Relaxed crystal structures

SrS (Pm-3m), relaxed in HSE06:
{"group": "Pm-3m", "cell": {"a": 3.645}, "sites": [["Sr", "1a", 0, 0, 0], ["S", "1b", 0.5, 0.5, 0.5]]}

SrS2 (I4/mcm), relaxed in HSE06:
{"group": "I4/mcm", "cell": {"a": 6.114, "c": 7.695}, "sites": [["Sr", "4a", 0, 0, 0.25], ["S", "8h", 0.1215, 0.6215, 0]]}

SrS3 (P-421m), relaxed in HSE06:
{"group": "P-42_1m", "cell": {"a": 6.744, "c": 3.964}, "sites": [["Sr", "2a", 0, 0, 0], ["S", "2c", 0, 0.5, 0.1952], ["S", "4e", 0.1839, 0.6839, 0.4726]]}

SrHgS2 (R-3m), relaxed in HSE06:
{"group": "R-3m", "cell": {"a": 4.608, "c": 22.332}, "sites": [["Hg", "3a", 0, 0, 0], ["Sr", "3b", 0, 0, 0.5], ["S", "6c", 0, 0, 0.1031]]}

SrHgSeS (Cm), relaxed in r2SCANh:
{"group": "Cm", "cell": {"a": 7.302, "b": 4.811, "c": 8.494, "beta": 123.79}, "sites": [["Sr", "2a", 0, 0, 0], ["S", "2a", 0.4951, 0, 0.2035], ["Hg", "2a", 0.513, 0, 0.4866], ["Se", "2a", 0.4757, 0, 0.7544]]}

SrHgS2 (C2/m), relaxed in HSE06:
{"group": "C2/m", "cell": {"a": 7.944, "b": 4.634, "c": 7.975, "beta": 111.38}, "sites": [["Sr", "2a", 0, 0, 0], ["Hg", "2d", 0.5, 0, 0.5], ["S", "4i", 0.4049, 0, 0.1905]]}

Sr2Hg2SeS3 (Pm), relaxed in PBEsol:
{"group": "Pm", "cell": {"a": 7.073, "b": 4.791, "c": 8.252, "beta": 123.36}, "sites": [["Sr", "1a", 0, 0, 0], ["Sr", "1b", 0.5074, 0.5, 0.0188], ["S", "1a", 0.507, 0, 0.2163], ["Hg", "1a", 0.5024, 0, 0.4946], ["Se", "1a", 0.4667, 0, 0.7699], ["S", "1b", 1.0116, 0.5, 0.224], ["Hg", "1b", 0.0217, 0.5, 0.5118], ["S", "1b", -0.0034, 0.5, 0.7826]]}

SrHgS2 (C2/m), relaxed in PBEsol:
{"group": "C2/m", "cell": {"a": 7.135, "b": 4.74, "c": 8.151, "beta": 121.87}, "sites": [["Sr", "2a", 0, 0, 0], ["Hg", "2d", 0.5, 0, 0.5], ["S", "4i", 0.4954, 0, 0.2144]]}

Sr2Hg2SeS3 (Pm), relaxed in HSE06:
{"group": "Pm", "cell": {"a": 8.079, "b": 4.67, "c": 7.988, "beta": 109.93}, "sites": [["Sr", "1a", 0, 0, 0], ["Sr", "1b", 0.4911, 0.5, 0.001], ["S", "1a", 0.3896, 0, 0.177], ["Hg", "1a", 0.4909, 0, 0.4838], ["Se", "1a", 0.5969, 0, 0.8036], ["S", "1b", 0.8924, 0.5, 0.1905], ["Hg", "1b", -0.0056, 0.5, 0.4988], ["S", "1b", 0.0959, 0.5, 0.8068]]}

Sr2HgS3 (C2/m), relaxed in HSE06:
{"group": "C2/m", "cell": {"a": 7.477, "b": 4.476, "c": 10.702, "beta": 93.97}, "sites": [["S", "2a", 0, 0, 0], ["Sr", "4i", 0.6783, 0, 0.1604], ["S", "4i", 0.3483, 0, 0.3047], ["Hg", "2d", 0.5, 0, 0.5]]}
